Crystal record: ZrPt4HgAu3 (Fmm2)

ZrPt4HgAu3 was derived from ZrPd4Au4 (I4/mmm; itself a constructed crystal) by replacing Pd by Pt, then replacing 25% of the Au by Hg in an ordered pattern.

How was it computed?
VASP relaxed the cell in r2SCAN, with PBE PAW potentials (Zr_sv, Pt, Au, Hg), a 450 eV cutoff, Gaussian smearing of 0.1 eV. A copy was also relaxed with PBEsol (VASP) and the machine-learned potential MACE-MPA-0.

Computing times, on virtual CPUs of a shared Intel Xeon server
Method | k-points | One run
r2SCAN (VASP) | 9×9×9 | not given
r2SCAN (GPAW) | 9×9×9 | 9.9 min on 8 CPUs
PBEsol (VASP) | 9×9×9 | not given
r2SCAN-L (VASP) | 9×9×9 | not given
MACE-MPA-0 | n/a | under 1 s on 1 CPU
One run is the wall time to compute the 9-atom cell from scratch, at fixed geometry with those k-points, plus any analysis of its bands, orbitals and charges, which differs between methods.

The density of states is a broadened average over interpolated bands, and can be 20% or more from the value at the Fermi level itself.

What does the calculation predict?
Property | r2SCAN | PBEsol | MACE-MPA-0
Formation energy (eV/atom) | −0.288 | −0.283 | −0.268
Volume per atom (Å³) | 17.07 | 16.63 | 17.32
Bulk modulus (GPa) | n/a | n/a | 184
Density of states within 0.4 eV of E_F (states/eV per atom) | 0.36 | 0.38 | n/a

It has no band gap in r2SCAN.

What is known of its stability?
At 0 K, MACE-MPA-0 finds no imaginary vibration in a supercell of 72 atoms.

Where are the atoms?
The crystal is orthorhombic (Fmm2). Its primitive cell in POSCAR format:
ZrPt4HgAu3
1.0
-4.2166 2.119 -4.2166
4.2166 2.119 4.2166
4.2987 -2.119 -4.2987
Zr Pt Hg Au
1 4 1 3
Direct
0.0055 0.0055 0.0109
0.9958 0.3325 0.3283
0.0022 0.6723 0.6745
0.3325 0.9958 0.3283
0.6723 0.0022 0.6745
0.327 0.327 0.654
0.665 0.665 0.33
0.3342 0.6655 0.9997
0.6655 0.3342 0.9997